Relaxed structures from a DFT study of MoHCp2 adsorbed on Mo(321)

They can include metastable forms and reference structures, such as a clean host or a free molecule. Learned potentials proposed many of the starting structures, and made any amorphous part.

A slab (C10H11Mo100), relaxed in rev-vdW-DF2 with the first 45 atoms held:
121
Lattice="13.6343 0 0 -5.9991 12.2436 0 0 0 25" pbc="T T F"
Mo 0 0 6
Mo 2.363 1.36 6
Mo 4.727 2.721 6
Mo 7.09 4.081 6
Mo 9.453 5.442 6
Mo -1.818 6.802 6
Mo 0.545 8.162 6
Mo 2.909 9.523 6
Mo 5.272 10.883 6
Mo 9.271 0.291 6.841
Mo 11.635 1.652 6.841
Mo 0.364 3.012 6.841
Mo 2.727 4.373 6.841
Mo 5.09 5.733 6.841
Mo 7.453 7.093 6.841
Mo -3.818 8.454 6.841
Mo -1.454 9.814 6.841
Mo 0.909 11.175 6.841
Mo 4.908 0.583 7.683
Mo 7.272 1.943 7.683
Mo 9.635 3.304 7.683
Mo -1.636 4.664 7.683
Mo 0.727 6.025 7.683
Mo 3.09 7.385 7.683
Mo 5.454 8.745 7.683
Mo 7.817 10.106 7.683
Mo -3.454 11.466 7.683
Mo 0.545 0.875 8.525
Mo 2.909 2.235 8.525
Mo 5.272 3.595 8.525
Mo 7.635 4.956 8.525
Mo 9.998 6.316 8.525
Mo -1.272 7.677 8.525
Mo 1.091 9.037 8.525
Mo 3.454 10.397 8.525
Mo 5.817 11.758 8.525
Mo 9.817 1.166 9.366
Mo 12.18 2.526 9.366
Mo 0.909 3.887 9.366
Mo 3.272 5.247 9.366
Mo 5.636 6.608 9.366
Mo 7.999 7.968 9.366
Mo -3.272 9.328 9.366
Mo -0.909 10.689 9.366
Mo 1.454 12.049 9.366
Mo 3.098 0.12 10.21
Mo 5.45 1.464 10.211
Mo 7.825 2.825 10.219
Mo 10.185 4.191 10.211
Mo -1.076 5.555 10.203
Mo 1.286 6.92 10.208
Mo 3.638 8.279 10.219
Mo 6.005 9.634 10.221
Mo -5.264 11.002 10.222
Mo 12.391 0.428 11.058
Mo 1.133 1.777 11.063
Mo 3.489 3.135 11.073
Mo 5.842 4.501 11.071
Mo 8.197 5.855 11.079
Mo -3.059 7.214 11.057
Mo -0.696 8.578 11.065
Mo 1.671 9.953 11.086
Mo 4.024 11.299 11.075
Mo 7.997 0.689 11.926
Mo 10.355 2.046 11.918
Mo -0.883 3.447 11.871
Mo 1.505 4.788 11.895
Mo 3.873 6.154 11.932
Mo 6.203 7.531 11.908
Mo 8.569 8.855 11.906
Mo -2.721 10.222 11.884
Mo -0.371 11.582 11.881
Mo 6.052 2.334 12.713
Mo 3.646 0.991 12.829
Mo 8.406 3.719 12.777
Mo 10.751 5.061 12.768
Mo -0.517 6.432 12.753
Mo 1.837 7.799 12.764
Mo 4.178 9.141 12.785
Mo 6.526 10.514 12.771
Mo -4.724 11.855 12.75
Mo 12.888 1.253 13.487
Mo 1.538 2.643 13.492
Mo 8.733 6.705 13.483
Mo -2.563 8.013 13.482
Mo -0.199 9.417 13.472
Mo 2.158 10.841 13.507
Mo 4.531 12.137 13.461
Mo 4.045 3.903 13.598
Mo 6.4 5.329 13.617
Mo 11.047 2.897 14.231
Mo -0.347 4.274 14.249
Mo 1.985 5.623 14.207
Mo 4.341 6.978 14.242
Mo 6.73 8.342 14.22
Mo -4.55 9.674 14.237
Mo -2.248 10.901 14.229
Mo 6.113 0.227 14.277
Mo 8.54 1.635 14.474
C 3.246 2.102 14.954
C 3.972 0.762 15.192
Mo 6.455 3.101 15.208
H 2.177 2.035 15.363
H 6.371 4.986 15.46
H 3.246 0.051 15.712
C 4.036 3.114 15.761
C 5.148 1.109 16.09
C 9.75 2.587 16.131
H 3.522 4.004 16.149
H 8.859 4.649 16.175
H 10.833 2.909 16.282
C 8.699 3.587 16.351
C 4.964 2.445 16.647
H 5.541 0.312 16.743
C 9.264 1.361 16.745
H 9.821 0.43 16.832
C 7.682 3.025 17.185
C 8.011 1.623 17.317
H 5.045 2.677 17.711
H 7.415 0.888 17.856
H 7.063 3.586 17.882

A slab (C10H11Mo100), relaxed in rev-vdW-DF2 with the first 45 atoms held:
121
Lattice="13.6343 0 0 -5.9991 12.2436 0 0 0 25" pbc="T T F"
Mo 0 0 6
Mo 2.363 1.36 6
Mo 4.727 2.721 6
Mo 7.09 4.081 6
Mo 9.453 5.442 6
Mo -1.818 6.802 6
Mo 0.545 8.162 6
Mo 2.909 9.523 6
Mo 5.272 10.883 6
Mo 9.271 0.291 6.841
Mo 11.635 1.652 6.841
Mo 0.364 3.012 6.841
Mo 2.727 4.373 6.841
Mo 5.09 5.733 6.841
Mo 7.453 7.093 6.841
Mo -3.818 8.454 6.841
Mo -1.454 9.814 6.841
Mo 0.909 11.175 6.841
Mo 4.908 0.583 7.683
Mo 7.272 1.943 7.683
Mo 9.635 3.304 7.683
Mo -1.636 4.664 7.683
Mo 0.727 6.025 7.683
Mo 3.09 7.385 7.683
Mo 5.454 8.745 7.683
Mo 7.817 10.106 7.683
Mo -3.454 11.466 7.683
Mo 0.545 0.875 8.525
Mo 2.909 2.235 8.525
Mo 5.272 3.595 8.525
Mo 7.635 4.956 8.525
Mo 9.998 6.316 8.525
Mo -1.272 7.677 8.525
Mo 1.091 9.037 8.525
Mo 3.454 10.397 8.525
Mo 5.817 11.758 8.525
Mo 9.817 1.166 9.366
Mo 12.18 2.526 9.366
Mo 0.909 3.887 9.366
Mo 3.272 5.247 9.366
Mo 5.636 6.608 9.366
Mo 7.999 7.968 9.366
Mo -3.272 9.328 9.366
Mo -0.909 10.689 9.366
Mo 1.454 12.049 9.366
Mo 3.089 0.114 10.223
Mo 5.451 1.472 10.188
Mo 7.824 2.835 10.211
Mo 10.19 4.195 10.212
Mo -1.079 5.551 10.209
Mo 1.287 6.916 10.213
Mo 3.639 8.28 10.217
Mo 6.007 9.636 10.225
Mo -5.267 11.001 10.229
Mo 3.468 3.136 11.039
Mo 12.389 0.434 11.077
Mo 1.108 1.778 11.063
Mo 5.826 4.503 11.084
Mo 8.205 5.866 11.069
Mo -3.054 7.216 11.064
Mo -0.686 8.576 11.072
Mo 1.668 9.937 11.077
Mo 4.031 11.31 11.076
Mo 8.001 0.664 11.858
Mo 10.362 2.071 11.919
Mo -0.896 3.425 11.912
Mo 1.491 4.767 11.876
Mo 3.851 6.147 11.947
Mo 6.2 7.546 11.9
Mo 8.573 8.873 11.916
Mo -2.7 10.215 11.905
Mo -0.355 11.578 11.873
Mo 3.639 0.958 12.709
Mo 5.99 2.3 12.672
Mo 8.345 3.692 12.765
Mo 10.748 5.047 12.787
Mo -0.492 6.409 12.767
Mo 1.851 7.82 12.785
Mo 4.201 9.152 12.795
Mo 6.533 10.538 12.783
Mo -4.732 11.873 12.77
Mo 12.863 1.295 13.488
Mo 1.645 2.677 13.526
Mo 6.397 5.328 13.546
Mo 8.719 6.699 13.474
Mo -2.552 8.019 13.478
Mo -0.201 9.418 13.497
Mo 2.147 10.824 13.478
Mo 4.531 12.164 13.494
Mo 4.072 3.885 13.664
Mo 6.735 8.338 14.222
Mo -4.536 9.693 14.222
Mo -2.157 11.041 14.209
Mo 6.101 0.225 14.269
Mo 8.534 1.591 14.281
Mo 10.902 2.956 14.323
Mo -0.357 4.247 14.269
Mo 1.991 5.67 14.261
Mo 4.416 6.941 14.259
Mo 6.455 3.111 15.243
H 5.532 1.521 15.546
C 2.868 2.96 15.559
H 2.901 1.902 15.842
C 4.093 3.776 15.823
H 8.81 5.288 15.799
C 1.674 3.82 15.899
C 9.197 3.05 15.954
C 8.422 4.323 16.125
C 3.6 5.159 16.074
H 10.277 3.067 16.363
H 0.795 3.373 16.395
C 2.184 5.109 16.361
H 4.263 5.907 16.543
C 8.253 2.078 16.582
H 4.825 3.352 16.571
H 8.506 1.029 16.784
H 1.646 5.808 17.004
C 7.393 4.172 17.082
C 7.237 2.773 17.345
H 6.826 4.985 17.534
H 6.612 2.317 18.109

A slab (C10H11Mo100), relaxed in rev-vdW-DF2 with the first 45 atoms held:
121
Lattice="13.6343 0 0 -5.9991 12.2436 0 0 0 25" pbc="T T F"
Mo 0 0 6
Mo 2.363 1.36 6
Mo 4.727 2.721 6
Mo 7.09 4.081 6
Mo 9.453 5.442 6
Mo -1.818 6.802 6
Mo 0.545 8.162 6
Mo 2.909 9.523 6
Mo 5.272 10.883 6
Mo 9.271 0.291 6.841
Mo 11.635 1.652 6.841
Mo 0.364 3.012 6.841
Mo 2.727 4.373 6.841
Mo 5.09 5.733 6.841
Mo 7.453 7.093 6.841
Mo -3.818 8.454 6.841
Mo -1.454 9.814 6.841
Mo 0.909 11.175 6.841
Mo 4.908 0.583 7.683
Mo 7.272 1.943 7.683
Mo 9.635 3.304 7.683
Mo -1.636 4.664 7.683
Mo 0.727 6.025 7.683
Mo 3.09 7.385 7.683
Mo 5.454 8.745 7.683
Mo 7.817 10.106 7.683
Mo -3.454 11.466 7.683
Mo 0.545 0.875 8.525
Mo 2.909 2.235 8.525
Mo 5.272 3.595 8.525
Mo 7.635 4.956 8.525
Mo 9.998 6.316 8.525
Mo -1.272 7.677 8.525
Mo 1.091 9.037 8.525
Mo 3.454 10.397 8.525
Mo 5.817 11.758 8.525
Mo 9.817 1.166 9.366
Mo 12.18 2.526 9.366
Mo 0.909 3.887 9.366
Mo 3.272 5.247 9.366
Mo 5.636 6.608 9.366
Mo 7.999 7.968 9.366
Mo -3.272 9.328 9.366
Mo -0.909 10.689 9.366
Mo 1.454 12.049 9.366
Mo 3.098 0.115 10.213
Mo 5.466 1.473 10.197
Mo 7.831 2.837 10.22
Mo 10.188 4.192 10.228
Mo -1.082 5.549 10.222
Mo 1.284 6.916 10.211
Mo 3.639 8.279 10.215
Mo 6.007 9.633 10.223
Mo -5.266 10.996 10.221
Mo 12.389 0.419 11.063
Mo 1.112 1.784 11.057
Mo 3.476 3.147 11.053
Mo 5.849 4.508 11.079
Mo 8.206 5.859 11.085
Mo -3.05 7.215 11.069
Mo -0.695 8.574 11.069
Mo 1.667 9.946 11.082
Mo 4.026 11.305 11.081
Mo 7.998 0.694 11.905
Mo 10.363 2.062 11.906
Mo -0.917 3.412 11.925
Mo 1.491 4.795 11.887
Mo 3.854 6.151 11.92
Mo 6.201 7.534 11.902
Mo 8.574 8.867 11.912
Mo -2.7 10.216 11.903
Mo -0.354 11.575 11.885
Mo 3.62 0.957 12.726
Mo 5.964 2.31 12.677
Mo 8.429 3.704 12.814
Mo 10.737 5.069 12.79
Mo -0.51 6.416 12.778
Mo 1.834 7.784 12.776
Mo 4.182 9.14 12.779
Mo 6.536 10.518 12.78
Mo -4.73 11.852 12.757
Mo 12.88 1.244 13.464
Mo 1.628 2.608 13.458
Mo 3.984 3.937 13.546
Mo 8.732 6.72 13.474
Mo -2.551 8.039 13.492
Mo -0.2 9.413 13.493
Mo 2.127 10.797 13.504
Mo 4.535 12.158 13.472
Mo 6.337 5.324 13.578
Mo -0.264 4.256 14.225
Mo 2.044 5.604 14.24
Mo 4.374 6.974 14.246
Mo 6.727 8.334 14.218
Mo -4.541 9.688 14.227
Mo -2.177 11.032 14.207
Mo 6.148 0.243 14.284
Mo 8.544 1.561 14.261
Mo 10.93 2.84 14.493
H 7.652 4.408 14.689
Mo 6.366 3.039 15.088
H 3.518 2.457 16.03
H 5.218 0.379 16.342
C -1.419 3.564 16.271
H 10.826 5.341 16.321
C 4.531 2.536 16.422
H -0.411 4.034 16.394
C 10.964 4.266 16.396
H 12.712 1.375 16.537
C 5.484 1.455 16.488
C 11.956 2.155 16.467
C 9.954 3.303 16.629
C 10.554 2.004 16.681
H 8.897 3.52 16.738
H 10.047 1.067 16.907
C 5.124 3.681 17.031
H 4.663 4.66 17.125
C 6.653 1.95 17.173
H 7.517 1.355 17.46
C 6.424 3.32 17.48
H 7.123 3.991 17.975

A slab (C10H11Mo100), relaxed in rev-vdW-DF2 with the first 45 atoms held:
121
Lattice="13.6343 0 0 -5.9991 12.2436 0 0 0 25" pbc="T T F"
Mo 0 0 6
Mo 2.363 1.36 6
Mo 4.727 2.721 6
Mo 7.09 4.081 6
Mo 9.453 5.442 6
Mo -1.818 6.802 6
Mo 0.545 8.162 6
Mo 2.909 9.523 6
Mo 5.272 10.883 6
Mo 9.271 0.291 6.841
Mo 11.635 1.652 6.841
Mo 0.364 3.012 6.841
Mo 2.727 4.373 6.841
Mo 5.09 5.733 6.841
Mo 7.453 7.093 6.841
Mo -3.818 8.454 6.841
Mo -1.454 9.814 6.841
Mo 0.909 11.175 6.841
Mo 4.908 0.583 7.683
Mo 7.272 1.943 7.683
Mo 9.635 3.304 7.683
Mo -1.636 4.664 7.683
Mo 0.727 6.025 7.683
Mo 3.09 7.385 7.683
Mo 5.454 8.745 7.683
Mo 7.817 10.106 7.683
Mo -3.454 11.466 7.683
Mo 0.545 0.875 8.525
Mo 2.909 2.235 8.525
Mo 5.272 3.595 8.525
Mo 7.635 4.956 8.525
Mo 9.998 6.316 8.525
Mo -1.272 7.677 8.525
Mo 1.091 9.037 8.525
Mo 3.454 10.397 8.525
Mo 5.817 11.758 8.525
Mo 9.817 1.166 9.366
Mo 12.18 2.526 9.366
Mo 0.909 3.887 9.366
Mo 3.272 5.247 9.366
Mo 5.636 6.608 9.366
Mo 7.999 7.968 9.366
Mo -3.272 9.328 9.366
Mo -0.909 10.689 9.366
Mo 1.454 12.049 9.366
Mo 3.099 0.111 10.222
Mo 5.463 1.48 10.22
Mo 7.824 2.836 10.199
Mo 10.183 4.193 10.218
Mo -1.089 5.559 10.213
Mo 1.281 6.915 10.212
Mo 3.647 8.279 10.21
Mo 6.001 9.635 10.216
Mo -5.262 10.991 10.223
Mo 3.475 3.134 11.034
Mo 12.392 0.418 11.073
Mo 1.122 1.777 11.063
Mo 5.837 4.511 11.075
Mo 8.199 5.864 11.093
Mo -3.075 7.217 11.079
Mo -0.698 8.579 11.066
Mo 1.674 9.938 11.073
Mo 4.034 11.31 11.081
Mo 8.01 0.702 11.883
Mo 10.38 2.062 11.907
Mo -0.894 3.431 11.896
Mo 1.466 4.771 11.87
Mo 3.825 6.138 11.872
Mo 6.211 7.513 11.938
Mo 8.567 8.891 11.898
Mo -2.696 10.229 11.911
Mo -0.336 11.585 11.902
Mo 5.993 2.334 12.717
Mo 8.336 3.683 12.715
Mo 3.635 0.991 12.756
Mo 10.739 5.075 12.803
Mo -0.513 6.428 12.771
Mo 1.838 7.79 12.759
Mo 4.186 9.162 12.785
Mo 6.56 10.492 12.788
Mo -4.735 11.882 12.779
Mo 12.895 1.23 13.479
Mo 1.592 2.626 13.453
Mo 3.995 4.033 13.526
Mo -2.559 8.051 13.476
Mo -0.196 9.408 13.487
Mo 2.163 10.792 13.499
Mo 4.521 12.138 13.494
Mo 6.348 5.318 13.642
Mo 8.734 6.656 13.572
Mo 6.203 0.188 14.216
Mo -0.314 4.245 14.233
Mo 6.767 8.368 14.231
Mo -4.531 9.679 14.222
Mo -2.168 11.047 14.214
Mo 8.466 1.594 14.269
Mo 10.934 2.931 14.26
Mo 1.984 5.554 14.293
Mo 4.331 7.044 14.262
Mo 9.023 4.378 15.218
H 7.774 3.072 15.335
C 5.075 4.439 15.628
C 3.585 4.465 15.8
H 5.631 3.551 15.94
C 5.566 5.782 15.995
C 3.239 5.861 16.21
H 3.111 3.615 16.3
H 6.587 5.973 16.315
H -2.558 6.413 16.34
C 4.465 6.598 16.432
C 10.37 5.67 16.703
H 11.628 3.802 16.838
H 2.333 6.105 16.784
C 10.649 4.282 16.915
H 8.52 6.874 17.025
H 4.553 7.505 17.032
C 9.015 5.906 17.061
C 9.459 3.667 17.41
C 8.446 4.67 17.487
H 9.351 2.623 17.69
H 7.428 4.513 17.836

A slab (C10H11Mo100), relaxed in rev-vdW-DF2 with the first 45 atoms held:
121
Lattice="13.6343 0 0 -5.9991 12.2436 0 0 0 25" pbc="T T F"
Mo 0 0 6
Mo 2.363 1.36 6
Mo 4.727 2.721 6
Mo 7.09 4.081 6
Mo 9.453 5.442 6
Mo -1.818 6.802 6
Mo 0.545 8.162 6
Mo 2.909 9.523 6
Mo 5.272 10.883 6
Mo 9.271 0.291 6.841
Mo 11.635 1.652 6.841
Mo 0.364 3.012 6.841
Mo 2.727 4.373 6.841
Mo 5.09 5.733 6.841
Mo 7.453 7.093 6.841
Mo -3.818 8.454 6.841
Mo -1.454 9.814 6.841
Mo 0.909 11.175 6.841
Mo 4.908 0.583 7.683
Mo 7.272 1.943 7.683
Mo 9.635 3.304 7.683
Mo -1.636 4.664 7.683
Mo 0.727 6.025 7.683
Mo 3.09 7.385 7.683
Mo 5.454 8.745 7.683
Mo 7.817 10.106 7.683
Mo -3.454 11.466 7.683
Mo 0.545 0.875 8.525
Mo 2.909 2.235 8.525
Mo 5.272 3.595 8.525
Mo 7.635 4.956 8.525
Mo 9.998 6.316 8.525
Mo -1.272 7.677 8.525
Mo 1.091 9.037 8.525
Mo 3.454 10.397 8.525
Mo 5.817 11.758 8.525
Mo 9.817 1.166 9.366
Mo 12.18 2.526 9.366
Mo 0.909 3.887 9.366
Mo 3.272 5.247 9.366
Mo 5.636 6.608 9.366
Mo 7.999 7.968 9.366
Mo -3.272 9.328 9.366
Mo -0.909 10.689 9.366
Mo 1.454 12.049 9.366
Mo 3.099 0.121 10.214
Mo 5.449 1.463 10.197
Mo 7.828 2.828 10.217
Mo 10.186 4.191 10.212
Mo -1.081 5.551 10.212
Mo 1.28 6.917 10.208
Mo 3.636 8.279 10.213
Mo 6.012 9.634 10.217
Mo -5.259 11.005 10.222
Mo 12.395 0.426 11.055
Mo 1.132 1.78 11.069
Mo 3.49 3.131 11.07
Mo 5.837 4.505 11.082
Mo 8.207 5.859 11.076
Mo -3.058 7.216 11.059
Mo -0.696 8.58 11.067
Mo 1.67 9.946 11.081
Mo 4.035 11.297 11.074
Mo 8.015 0.679 11.89
Mo 10.365 2.049 11.907
Mo -0.905 3.434 11.902
Mo 1.496 4.782 11.899
Mo 3.853 6.159 11.92
Mo 6.2 7.538 11.898
Mo 8.57 8.86 11.908
Mo -2.715 10.227 11.891
Mo -0.365 11.586 11.881
Mo 6.064 2.329 12.699
Mo 3.649 0.994 12.836
Mo 8.431 3.724 12.775
Mo 10.75 5.065 12.79
Mo -0.524 6.434 12.754
Mo 1.833 7.791 12.764
Mo 4.185 9.141 12.772
Mo 6.534 10.52 12.771
Mo -4.717 11.855 12.759
Mo 12.892 1.248 13.474
Mo 1.566 2.643 13.498
Mo 8.729 6.716 13.481
Mo -2.558 8.022 13.481
Mo -0.2 9.427 13.477
Mo 2.168 10.822 13.481
Mo 4.557 12.125 13.466
Mo 4.032 3.925 13.612
Mo 6.35 5.341 13.569
Mo -0.372 4.258 14.236
Mo 1.981 5.625 14.213
Mo 4.352 6.968 14.236
Mo 6.726 8.333 14.217
Mo -4.552 9.681 14.239
Mo -2.23 10.921 14.24
Mo 6.148 0.245 14.268
Mo 10.997 2.872 14.348
Mo 8.597 1.567 14.42
H 7.695 4.479 14.622
C 3.283 2.122 14.997
Mo 6.427 3.094 15.081
C 4.016 0.783 15.23
H 2.219 2.054 15.405
H 3.304 0.072 15.763
C 4.079 3.15 15.786
C 5.215 1.139 16.093
H 3.549 4.011 16.21
C 10.262 1.138 16.54
C 9.646 3.358 16.5
H 10.871 0.238 16.62
C 5.062 2.489 16.631
C 10.773 2.492 16.589
C 8.434 2.56 16.55
H 9.664 4.445 16.561
C 8.843 1.175 16.661
H 5.633 0.359 16.753
H 8.219 0.328 16.937
H 11.779 2.768 16.909
H 7.51 2.967 17.011
H 5.215 2.737 17.685
